Relaxed crystal structures

Ba2PdUO6 (I4/m), relaxed in r2SCAN+rVV10:
{"group": "I4/m", "cell": {"a": 5.707, "c": 9.513}, "sites": [["U", "2a", 0, 0, 0], ["Pd", "2b", 0, 0, 0.5], ["Ba", "4d", 0, 0.5, 0.25], ["O", "4e", 0, 0, 0.2114], ["O", "8h", 0.3068, 0.2044, 0]]}

Rb2PdUO5 (P4/mmm), relaxed in r2SCAN+rVV10:
{"group": "P4/mmm", "cell": {"a": 5.737, "c": 4.377}, "sites": [["Rb", "2e", 0, 0.5, 0.5], ["Pd", "1a", 0, 0, 0], ["U", "1c", 0.5, 0.5, 0], ["O", "1d", 0.5, 0.5, 0.5], ["O", "4j", 0.2485, 0.2485, 0]]}

Ra2PdUO6 (I4/m), relaxed in r2SCAN+rVV10:
{"group": "I4/m", "cell": {"a": 5.803, "c": 9.596}, "sites": [["U", "2a", 0, 0, 0], ["Pd", "2b", 0, 0, 0.5], ["Ra", "4d", 0, 0.5, 0.25], ["O", "4e", 0, 0, 0.2085], ["O", "8h", 0.2862, 0.2252, 0]]}

AcAuUO6 (I-4), relaxed in r2SCAN+rVV10:
{"group": "I-4", "cell": {"a": 5.54, "c": 9.63}, "sites": [["U", "2a", 0, 0, 0], ["Au", "2b", 0, 0, 0.5], ["Ac", "2c", 0, 0.5, 0.25], ["O", "4e", 0, 0, 0.2037], ["O", "8g", 0.3321, 0.1874, -0.0195]]}

Ra2PtUO6 (I4/m), relaxed in r2SCAN+rVV10:
{"group": "I4/m", "cell": {"a": 5.763, "c": 9.896}, "sites": [["U", "2a", 0, 0, 0], ["Pt", "2b", 0, 0, 0.5], ["Ra", "4d", 0, 0.5, 0.25], ["O", "4e", 0, 0, 0.202], ["O", "8h", 0.2973, 0.2167, 0]]}
